Relaxed structures from a DFT study of interstitial H near the interface of SiO2 on Si(001) (model 2)

They can include metastable forms and reference structures, such as a clean host or a free molecule. Learned potentials proposed many of the starting structures, and made any amorphous part.

A periodic cell (H7O84Si167, net moment 1 μB), relaxed in r2SCAN:
258
Lattice="12.1738 0 0 0 12.1738 0 0.0833 -0.0539 29.9199" pbc="T T T"
H 12.169 8.186 0.044
H 8.275 10.906 0.042
Si 9.088 7.05 0.219
O 7.913 8.114 0.617
Si 4.081 5.256 0.653
Si 1.015 0.422 0.821
Si 6.172 10.551 0.759
H 3.522 1.342 0.983
O 8.543 5.727 0.987
O 3.81 6.804 1.046
Si 10.005 3.063 1.054
Si 11.201 7.783 1.084
Si 4.917 1.808 1.204
Si 0.003 4.097 1.192
O 2.119 11.444 1.172
Si 11.016 11.673 1.268
Si 7.25 8.847 1.949
O 2.967 9.099 1.934
Si 8.701 4.656 2.219
Si 5.979 0.075 2.313
Si 1.129 2.352 2.288
Si 9.889 1.168 2.414
Si 4.715 3.787 2.372
Si 12.049 6.068 2.449
Si 3.52 7.636 2.424
Si 10.991 9.672 2.463
Si 2.508 10.567 2.497
Si 6.72 4.284 3.535
Si 5.569 7.956 3.525
Si 7.899 0.645 3.593
Si 9.006 9.215 3.596
Si 2.941 3.017 3.687
Si 1.777 6.67 3.712
Si 4.266 11.523 3.735
Si 11.613 1.811 3.839
Si 10.263 5.468 3.81
Si 0.614 10.231 3.842
Si 6.106 6.11 4.928
Si 3.615 1.197 5.043
Si 7.291 2.467 4.965
Si 9.617 7.365 5.024
Si 4.923 9.694 5.031
Si 8.47 11.003 5.01
Si 10.951 3.654 5.14
Si 2.371 4.84 5.063
Si 0.017 12.122 5.125
Si 1.203 8.43 5.171
Si 4.268 5.471 6.329
Si 5.474 1.838 6.356
Si 9.09 3.033 6.411
Si 7.848 6.707 6.404
Si 11.476 7.893 6.428
Si 3.083 9.086 6.413
Si 6.69 10.357 6.406
Si 10.31 11.548 6.401
Si 1.837 0.583 6.454
Si 0.589 4.268 6.485
Si 6.079 0.013 7.737
Si 4.869 3.658 7.732
Si 9.718 1.201 7.761
Si 1.212 2.413 7.799
Si 8.489 4.873 7.759
Si 12.119 6.092 7.813
Si 3.661 7.269 7.758
Si 7.27 8.532 7.771
Si 10.918 9.734 7.777
Si 2.46 10.923 7.776
Si 7.904 0.587 9.112
Si 11.553 1.784 9.135
Si 3.05 3.037 9.125
Si 6.679 4.255 9.129
Si 1.811 6.712 9.124
Si 5.453 7.919 9.134
Si 9.097 9.123 9.128
Si 0.602 10.332 9.116
Si 4.275 11.574 9.119
Si 10.303 5.46 9.156
Si 3.654 1.202 10.497
Si 7.278 2.393 10.469
Si 10.925 3.606 10.477
Si 2.428 4.876 10.462
Si 6.09 6.104 10.48
Si 9.716 7.319 10.491
Si 1.211 8.535 10.508
Si 4.858 9.76 10.49
Si 8.515 10.949 10.492
Si 12.18 12.134 10.514
Si 9.102 2.964 11.824
Si 0.59 4.251 11.795
Si 4.262 5.486 11.818
Si 6.685 10.369 11.843
Si 1.848 0.563 11.878
Si 5.474 1.794 11.868
Si 7.902 6.734 11.855
Si 11.535 7.937 11.857
Si 3.033 9.187 11.866
Si 10.352 11.502 11.874
Si 1.243 2.441 13.14
Si 8.492 4.831 13.099
Si 12.117 6.073 13.137
Si 3.679 7.338 13.143
Si 9.704 1.135 13.212
Si 4.895 3.661 13.175
Si 7.344 8.603 13.222
Si 10.973 9.72 13.325
Si 6.026 12.128 13.263
Si 2.423 10.943 13.352
Si 11.595 1.792 14.448
Si 1.796 6.741 14.386
Si 3.077 3.039 14.5
Si 6.732 4.272 14.529
Si 10.266 5.429 14.471
Si 5.51 7.959 14.512
Si 7.863 0.517 14.597
Si 9.132 9.162 14.705
Si 0.593 10.343 14.77
Si 4.262 11.502 14.752
Si 2.543 4.982 15.692
Si 7.396 2.448 15.845
Si 10.971 3.597 15.773
Si 6.346 6.204 15.821
Si 9.398 7.113 15.88
Si 12.149 0.144 16.016
Si 3.666 1.286 15.962
Si 1.154 8.349 15.985
Si 4.856 9.568 16.117
Si 8.488 10.983 16.152
O 7.862 6.654 16.442
Si 0.612 4.474 16.946
Si 4.219 6.032 17.037
Si 11.485 7.28 17.142
Si 10.098 0.276 17.241
Si 5.568 1.991 17.194
Si 9.35 2.602 17.175
Si 1.796 0.905 17.344
Si 3.211 8.225 17.301
Si 6.755 9.948 17.533
O 12.121 5.841 17.598
O 5.317 3.328 18.089
O 6.045 0.847 18.237
H 2.169 11.943 18.226
Si 1.463 2.994 18.509
O 9.139 3.372 18.634
O 11.345 8.053 18.558
Si 4.27 4.399 18.706
O 3.011 8.537 18.908
O 2.891 3.602 19.039
Si 6.039 11.603 18.998
O 9.941 10.163 19.17
Si 7.283 8.392 19.351
Si 10.505 11.663 19.393
O 6.266 7.112 19.483
O 8.84 7.86 19.451
Si 10.258 8.643 19.571
O 4.543 11.372 19.594
O 0.478 2.923 19.795
O 12.082 11.709 19.831
O 4.879 4.935 20.106
Si 8.909 3.205 20.232
O 7.084 11.689 20.24
O 7.893 1.98 20.494
Si 2.964 8.342 20.518
H 7.035 9.203 20.565
O 9.662 0.07 20.653
Si 5.397 6.364 20.652
O 2.358 0.037 20.803
O 10.313 2.858 20.948
Si 8.129 0.466 21.014
O 8.274 4.511 20.955
O 4.096 7.275 21.003
O 1.466 7.934 20.972
O 10.988 8.666 21.004
Si 3.69 11.285 20.959
Si 11.896 2.737 21.201
O 3.284 9.752 21.228
Si 0.775 12.105 21.154
Si 12.218 7.917 21.747
O 0.185 1.299 21.777
O 11.75 6.376 21.825
O 6.346 6.011 21.927
O 0.664 10.947 22.249
O 4.627 11.753 22.186
O 0.105 3.836 22.3
Si 7.385 4.808 22.292
H 7.937 0.34 22.46
O 6.628 3.434 22.726
Si 12.051 5.279 22.959
O 0.13 8.637 23.21
Si 12.212 10.227 23.533
O 8.312 5.245 23.556
Si 4.649 0.025 23.733
O 1.244 5.723 23.677
O 10.691 10.766 23.718
O 5.003 1.596 23.751
Si 6.185 2.639 24.067
O 10.882 5.329 24.06
O 3.176 11.906 24.343
Si 9.468 4.835 24.625
O 5.727 11.415 24.633
O 7.412 1.808 24.735
O 9.585 3.222 24.761
O 0.936 10.591 24.845
O 8.228 10.702 24.864
O 3.354 5.123 24.964
O 5.686 6.349 24.973
O 6.358 8.915 24.977
Si 9.77 11.132 25.001
O 5.645 3.735 25.109
Si 1.77 5.311 25.133
O 9.757 0.574 25.201
Si 8.881 1.926 25.413
Si 6.737 10.428 25.399
Si 2.402 10.991 25.418
Si 4.847 5.064 25.512
O 1.072 3.898 25.553
O 3.225 9.647 25.784
Si 6.083 7.619 25.888
O 9.222 5.531 26.07
O 10.419 10.197 26.149
O 1.407 6.51 26.156
O 2.981 2.489 26.583
Si 1.412 2.853 26.745
O 0.489 1.495 26.815
H 3.322 1.623 26.82
O 7.407 7.313 26.762
O 2.292 11.839 26.803
O 4.852 7.918 26.891
O 8.728 2.206 26.995
O 6.62 10.586 27.032
O 4.814 5.14 27.124
Si 3.679 8.969 27.196
Si 8.328 6.098 27.298
O 12.063 8.382 27.319
Si 11.277 9.796 27.441
Si 1.132 7.332 27.517
Si 1.003 0.182 27.647
O 7.381 4.898 27.829
O 12.232 11.064 27.766
O 2.427 8.233 27.889
O 5.697 2.922 28.121
O 1.119 3.655 28.104
Si 5.853 4.524 28.184
O 4.273 10.099 28.187
O 5.347 0.328 28.268
O 9.656 0.204 28.377
Si 5.676 10.902 28.352
Si 8.948 1.662 28.485
O 9.213 6.667 28.536
O 0.9 6.228 28.687
O 10.215 9.748 28.671
O 1.345 0.69 29.147
Si 5.946 1.631 29.052
O 7.546 1.427 29.254
Si 1.303 4.744 29.263
O 9.782 2.732 29.365
Si 9.736 11.121 29.432
O 5.486 5.143 29.626
O 2.872 4.703 29.725

A periodic cell (H7O84Si167, charge +1), relaxed in r2SCAN:
258
Lattice="12.1738 0 0 0 12.1738 0 0.0833 -0.0539 29.9199" pbc="T T T"
H 12.168 8.205 0.043
Si 9.094 7.019 0.198
H 8.222 11.005 0.238
Si 4.089 5.258 0.64
O 7.922 8.081 0.62
Si 6.64 10.692 0.671
Si 1.01 0.438 0.827
H 3.51 1.319 1.028
O 8.558 5.692 0.96
O 3.83 6.811 1.023
Si 10.014 3.067 1.058
Si 11.203 7.764 1.07
O 2.103 11.441 1.149
Si 4.899 1.824 1.194
Si 0.008 4.097 1.189
Si 11.012 11.673 1.352
O 3.008 9.114 1.89
Si 7.288 8.811 1.97
Si 8.707 4.651 2.22
Si 6.031 0.117 2.286
Si 1.128 2.36 2.296
Si 9.88 1.193 2.44
Si 4.716 3.799 2.368
Si 12.057 6.065 2.447
Si 3.526 7.64 2.398
Si 10.991 9.633 2.473
Si 2.509 10.563 2.472
Si 6.726 4.284 3.529
Si 5.563 7.962 3.517
Si 7.911 0.655 3.627
Si 9.016 9.2 3.626
Si 2.95 3.02 3.684
Si 1.788 6.676 3.698
Si 4.292 11.505 3.688
Si 10.269 5.468 3.807
Si 0.626 10.222 3.834
Si 11.623 1.817 3.853
Si 6.122 6.113 4.918
Si 3.646 1.19 5.009
Si 7.296 2.483 4.978
Si 9.631 7.351 5.041
Si 4.938 9.7 5.024
Si 8.479 11 5.022
Si 10.96 3.661 5.146
Si 2.382 4.847 5.057
Si 0.031 12.116 5.12
Si 1.217 8.427 5.168
Si 4.279 5.477 6.321
Si 1.864 0.574 6.431
Si 5.481 1.837 6.355
Si 9.102 3.036 6.418
Si 7.853 6.705 6.41
Si 11.493 7.892 6.432
Si 3.095 9.09 6.408
Si 6.698 10.357 6.412
Si 10.327 11.546 6.404
Si 0.604 4.273 6.482
Si 6.088 0.015 7.739
Si 4.876 3.661 7.726
Si 9.73 1.2 7.762
Si 1.232 2.409 7.782
Si 8.495 4.872 7.766
Si 12.132 6.091 7.816
Si 3.673 7.272 7.754
Si 7.278 8.531 7.774
Si 10.931 9.732 7.78
Si 2.473 10.923 7.773
Si 7.915 0.586 9.112
Si 11.572 1.782 9.126
Si 3.06 3.038 9.12
Si 6.684 4.253 9.13
Si 1.824 6.714 9.123
Si 5.461 7.919 9.136
Si 9.106 9.122 9.129
Si 0.614 10.333 9.115
Si 4.284 11.574 9.12
Si 10.313 5.46 9.157
Si 3.663 1.204 10.495
Si 7.286 2.392 10.468
Si 10.938 3.603 10.471
Si 2.438 4.875 10.459
Si 6.097 6.102 10.48
Si 9.724 7.318 10.492
Si 1.221 8.536 10.507
Si 4.867 9.76 10.492
Si 8.524 10.948 10.492
Si 12.191 12.135 10.512
Si 9.114 2.962 11.819
Si 0.599 4.251 11.792
Si 4.27 5.484 11.818
Si 6.694 10.369 11.843
Si 1.857 0.564 11.876
Si 5.482 1.792 11.868
Si 7.91 6.732 11.854
Si 11.544 7.938 11.855
Si 3.041 9.187 11.866
Si 10.362 11.503 11.872
Si 1.251 2.441 13.139
Si 8.501 4.829 13.095
Si 12.124 6.072 13.134
Si 3.687 7.337 13.142
Si 9.712 1.135 13.211
Si 4.904 3.659 13.175
Si 7.352 8.602 13.221
Si 10.981 9.72 13.324
Si 6.035 12.127 13.264
Si 2.431 10.944 13.351
Si 11.602 1.792 14.447
Si 1.802 6.74 14.383
Si 3.084 3.038 14.499
Si 6.741 4.27 14.527
Si 10.273 5.428 14.467
Si 5.518 7.958 14.511
Si 7.872 0.517 14.598
Si 9.139 9.163 14.705
Si 0.601 10.343 14.768
Si 4.27 11.5 14.75
Si 2.549 4.982 15.69
Si 7.404 2.447 15.847
Si 10.977 3.598 15.772
Si 6.353 6.202 15.818
Si 9.404 7.112 15.877
Si 12.155 0.143 16.014
Si 3.673 1.283 15.96
Si 1.16 8.348 15.98
Si 4.864 9.568 16.116
Si 8.494 10.983 16.155
O 7.869 6.653 16.437
Si 0.617 4.477 16.945
Si 4.226 6.029 17.035
Si 11.49 7.282 17.139
Si 10.107 0.274 17.244
Si 5.573 1.99 17.195
Si 9.358 2.601 17.177
Si 1.802 0.903 17.34
Si 3.216 8.223 17.294
Si 6.759 9.947 17.537
O 12.128 5.844 17.598
O 5.318 3.326 18.088
O 6.049 0.845 18.238
H 2.169 11.941 18.224
Si 1.465 2.99 18.503
O 11.345 8.064 18.55
O 9.147 3.373 18.636
Si 4.27 4.396 18.705
O 3.012 8.535 18.9
O 2.89 3.6 19.039
Si 6.039 11.604 19.002
O 9.918 10.16 19.173
Si 7.286 8.386 19.349
O 8.841 7.847 19.444
Si 10.499 11.654 19.4
O 6.263 7.111 19.484
Si 10.252 8.642 19.565
O 4.542 11.376 19.597
O 0.471 2.906 19.783
O 12.072 11.677 19.854
O 4.877 4.933 20.106
Si 8.911 3.208 20.233
O 7.075 11.693 20.252
O 7.895 1.983 20.493
Si 2.959 8.338 20.508
Si 5.391 6.364 20.649
H 7.046 9.199 20.564
O 9.658 0.071 20.657
O 2.346 0.038 20.793
Si 8.126 0.471 21.016
O 10.314 2.873 20.96
O 8.265 4.51 20.957
O 4.09 7.274 21
O 1.461 7.927 20.959
O 10.985 8.671 20.998
Si 3.674 11.282 20.951
Si 11.898 2.736 21.194
O 3.27 9.749 21.22
Si 0.769 12.102 21.164
Si 12.213 7.913 21.731
O 0.175 1.298 21.777
O 11.739 6.374 21.809
O 6.335 6.01 21.93
O 4.588 11.748 22.198
O 0.133 3.838 22.285
Si 7.367 4.801 22.287
O 0.688 10.966 22.288
H 7.935 0.351 22.464
O 6.604 3.427 22.719
Si 12.043 5.276 22.939
O 0.132 8.629 23.2
Si 12.229 10.211 23.545
O 8.283 5.222 23.567
Si 4.624 0.028 23.736
O 1.213 5.75 23.685
O 10.713 10.759 23.748
O 4.972 1.598 23.758
O 10.861 5.303 24.028
Si 6.157 2.643 24.061
O 3.165 11.918 24.392
Si 9.457 4.813 24.611
O 5.718 11.42 24.621
O 7.38 1.813 24.744
O 9.576 3.199 24.767
O 8.216 10.665 24.811
O 0.95 10.532 24.877
O 3.307 5.123 24.987
O 5.639 6.352 24.962
O 6.32 8.905 24.963
Si 9.749 11.113 24.995
O 5.608 3.739 25.1
Si 1.726 5.339 25.142
O 9.713 0.55 25.227
Si 8.85 1.915 25.413
Si 6.727 10.415 25.355
Si 4.81 5.065 25.505
Si 2.398 10.982 25.452
O 1.013 3.935 25.57
Si 6.066 7.609 25.877
O 3.279 9.687 25.857
O 9.23 5.512 26.061
O 1.381 6.55 26.165
O 10.356 10.177 26.173
H 3.213 1.562 26.625
O 2.934 2.48 26.585
Si 1.37 2.87 26.737
O 7.407 7.3 26.724
O 0.442 1.512 26.814
O 2.235 11.829 26.837
O 4.864 7.91 26.921
O 8.695 2.198 27.001
O 6.638 10.583 26.997
O 4.796 5.148 27.119
Si 8.323 6.086 27.271
Si 3.708 8.967 27.252
O 12.047 8.412 27.376
Si 1.127 7.355 27.537
Si 11.228 9.804 27.457
Si 0.946 0.204 27.653
O 7.373 4.891 27.81
O 12.134 11.109 27.799
O 2.425 8.255 27.917
O 5.677 2.921 28.087
O 1.112 3.662 28.109
Si 5.843 4.524 28.162
O 5.363 0.31 28.267
O 4.346 10.051 28.289
Si 5.727 10.898 28.322
O 9.558 0.2 28.42
Si 8.898 1.696 28.5
O 9.205 6.664 28.513
O 0.902 6.24 28.699
O 10.145 9.772 28.703
Si 5.905 1.647 29.037
O 1.288 0.711 29.155
O 7.507 1.468 29.285
Si 1.306 4.751 29.262
O 9.776 2.73 29.37
Si 9.818 11.17 29.459
O 5.493 5.128 29.615
O 2.873 4.706 29.724

A periodic cell (H7O84Si167, charge -1), relaxed in r2SCAN:
258
Lattice="12.1738 0 0 0 12.1738 0 0.0833 -0.0539 29.9199" pbc="T T T"
H 12.16 8.182 0.05
Si 9.073 7.091 0.245
O 7.917 8.18 0.606
Si 4.077 5.231 0.666
Si 1.008 0.409 0.81
Si 5.717 10.364 0.819
H 3.546 1.289 0.989
O 8.511 5.78 1.026
Si 10.011 3.083 1.056
O 3.772 6.767 1.072
Si 11.199 7.799 1.104
Si 4.946 1.736 1.228
Si 0.012 4.109 1.208
O 2.097 11.421 1.162
Si 11.002 11.677 1.253
Si 7.215 8.932 1.918
O 2.818 9.03 1.97
Si 8.692 4.674 2.222
Si 1.136 2.344 2.286
Si 6.012 12.142 2.286
Si 9.891 1.177 2.414
Si 4.725 3.74 2.365
Si 3.505 7.622 2.442
Si 12.051 6.077 2.465
Si 10.996 9.692 2.481
Si 2.515 10.554 2.486
Si 6.714 4.278 3.54
Si 5.574 7.969 3.508
Si 7.895 0.638 3.574
Si 8.996 9.211 3.576
Si 2.947 2.999 3.691
Si 1.777 6.655 3.74
Si 4.277 11.513 3.715
Si 11.617 1.809 3.836
Si 10.26 5.469 3.818
Si 0.625 10.249 3.848
Si 6.091 6.117 4.92
Si 3.613 1.173 5.043
Si 7.293 2.454 4.957
Si 9.615 7.376 5.019
Si 4.91 9.686 5.024
Si 8.475 11.001 4.998
Si 10.949 3.649 5.14
Si 2.368 4.819 5.074
Si 12.185 12.123 5.135
Si 1.196 8.434 5.174
Si 5.472 1.832 6.349
Si 4.267 5.463 6.33
Si 9.083 3.029 6.408
Si 7.842 6.706 6.394
Si 11.471 7.89 6.429
Si 3.077 9.084 6.414
Si 6.686 10.356 6.39
Si 10.3 11.546 6.402
Si 1.833 0.582 6.459
Si 0.585 4.257 6.492
Si 6.078 0.007 7.731
Si 4.869 3.65 7.729
Si 9.713 1.199 7.761
Si 1.208 2.405 7.807
Si 8.489 4.875 7.752
Si 12.12 6.09 7.813
Si 3.657 7.264 7.756
Si 7.266 8.532 7.761
Si 10.915 9.733 7.777
Si 2.455 10.918 7.778
Si 7.898 0.585 9.11
Si 11.547 1.78 9.139
Si 3.05 3.033 9.125
Si 6.679 4.254 9.124
Si 1.811 6.708 9.125
Si 5.451 7.917 9.128
Si 9.091 9.121 9.124
Si 0.598 10.329 9.118
Si 4.273 11.571 9.116
Si 10.301 5.46 9.154
Si 3.652 1.199 10.496
Si 7.275 2.392 10.466
Si 10.921 3.605 10.476
Si 2.427 4.873 10.462
Si 6.09 6.102 10.475
Si 9.713 7.318 10.489
Si 1.208 8.532 10.508
Si 4.856 9.757 10.487
Si 8.511 10.947 10.49
Si 12.176 12.13 10.517
Si 9.099 2.962 11.823
Si 0.588 4.249 11.794
Si 4.263 5.485 11.815
Si 6.682 10.368 11.842
Si 1.845 0.561 11.878
Si 5.47 1.793 11.867
Si 7.9 6.732 11.852
Si 11.532 7.936 11.856
Si 3.031 9.185 11.864
Si 10.347 11.499 11.875
Si 1.24 2.439 13.14
Si 8.49 4.83 13.098
Si 12.115 6.071 13.136
Si 3.678 7.336 13.141
Si 9.702 1.134 13.212
Si 4.893 3.66 13.174
Si 7.341 8.601 13.22
Si 10.972 9.718 13.325
Si 6.022 12.127 13.262
Si 2.421 10.942 13.352
Si 11.591 1.791 14.449
Si 1.795 6.738 14.384
Si 3.074 3.039 14.5
Si 6.729 4.272 14.528
Si 10.264 5.427 14.471
Si 5.509 7.957 14.511
Si 7.86 0.517 14.595
Si 9.13 9.16 14.703
Si 0.592 10.343 14.771
Si 4.259 11.502 14.753
Si 2.538 4.98 15.694
Si 7.393 2.447 15.843
Si 10.968 3.596 15.776
Si 6.346 6.203 15.819
Si 9.396 7.112 15.879
Si 12.145 0.144 16.018
Si 3.661 1.287 15.964
Si 1.156 8.347 15.981
Si 4.854 9.567 16.117
Si 8.485 10.981 16.147
O 7.86 6.653 16.444
Si 0.608 4.475 16.951
Si 4.218 6.031 17.035
Si 11.486 7.281 17.135
Si 10.091 0.275 17.238
Si 5.565 1.992 17.193
Si 9.345 2.602 17.175
Si 1.791 0.91 17.348
Si 3.209 8.223 17.301
Si 6.755 9.947 17.53
O 12.117 5.843 17.602
O 5.321 3.329 18.091
O 6.039 0.847 18.237
H 2.167 11.948 18.227
Si 1.463 3 18.518
O 11.35 8.066 18.546
O 9.13 3.372 18.636
Si 4.274 4.402 18.705
O 3.006 8.528 18.91
O 2.897 3.604 19.039
Si 6.037 11.6 18.994
O 9.94 10.163 19.182
Si 7.29 8.392 19.345
O 8.846 7.855 19.436
Si 10.497 11.668 19.389
O 6.271 7.114 19.483
Si 10.262 8.641 19.567
O 4.539 11.362 19.582
O 0.492 2.943 19.816
O 12.077 11.728 19.813
O 4.886 4.937 20.106
Si 8.908 3.203 20.235
O 7.079 11.691 20.237
O 7.888 1.981 20.499
Si 2.964 8.337 20.52
H 7.053 9.202 20.562
O 9.655 0.073 20.652
Si 5.405 6.365 20.654
O 2.356 0.034 20.791
O 10.316 2.847 20.939
Si 8.123 0.466 21.016
O 8.283 4.511 20.963
O 4.102 7.276 21.004
O 1.469 7.922 20.978
O 10.99 8.647 20.999
Si 3.689 11.282 20.951
Si 0.773 12.104 21.141
Si 11.896 2.736 21.211
O 3.281 9.75 21.224
O 0.189 1.295 21.775
O 11.754 6.367 21.84
Si 12.219 7.908 21.753
O 6.357 6.013 21.926
O 0.652 10.928 22.212
O 4.632 11.758 22.167
O 0.083 3.826 22.326
Si 7.398 4.814 22.304
H 7.93 0.336 22.461
O 6.642 3.442 22.741
Si 12.054 5.276 22.982
O 0.125 8.639 23.21
Si 12.205 10.234 23.517
O 8.331 5.26 23.558
Si 4.658 0.017 23.721
O 5.025 1.586 23.736
O 1.259 5.713 23.679
O 10.688 10.779 23.694
Si 6.195 2.634 24.076
O 10.893 5.343 24.09
O 3.178 11.908 24.314
Si 9.473 4.845 24.645
O 5.731 11.388 24.603
O 7.425 1.808 24.74
O 9.589 3.23 24.758
O 0.927 10.623 24.813
O 8.237 10.713 24.825
O 3.375 5.152 24.97
O 5.729 6.328 24.973
O 6.399 8.9 24.962
Si 9.776 11.137 24.99
O 5.637 3.718 25.118
Si 1.788 5.315 25.141
O 9.77 0.58 25.197
Si 8.894 1.93 25.42
Si 6.756 10.423 25.389
Si 2.4 10.997 25.392
O 1.105 3.892 25.548
Si 4.866 5.064 25.524
O 3.194 9.627 25.717
Si 6.1 7.615 25.882
O 9.215 5.534 26.089
O 10.429 10.194 26.127
O 1.402 6.507 26.158
O 3.002 2.53 26.599
O 0.512 1.503 26.811
Si 1.426 2.864 26.763
O 7.401 7.309 26.789
O 4.836 7.914 26.838
O 2.293 11.828 26.78
O 8.747 2.222 26.997
O 6.66 10.591 27.008
H 3.439 1.805 27.053
O 4.834 5.141 27.133
Si 3.681 8.988 27.141
Si 8.326 6.099 27.329
O 12.068 8.387 27.313
Si 11.279 9.802 27.434
Si 1.144 7.345 27.517
Si 1.018 0.179 27.635
O 12.235 11.07 27.746
O 7.389 4.888 27.853
O 2.438 8.254 27.861
O 1.087 3.67 28.108
O 4.283 10.151 28.065
O 5.399 0.336 28.235
O 5.682 2.923 28.158
Si 5.858 4.521 28.21
O 9.673 0.218 28.367
Si 5.717 10.892 28.362
Si 8.972 1.675 28.49
O 9.211 6.669 28.563
O 0.931 6.243 28.694
O 10.216 9.756 28.655
O 1.361 0.683 29.137
Si 5.967 1.614 29.069
O 7.575 1.47 29.269
Si 1.31 4.752 29.272
O 9.82 2.745 29.36
Si 9.706 11.122 29.421
O 5.488 5.157 29.642
O 2.884 4.673 29.71
H 8.337 10.858 29.9
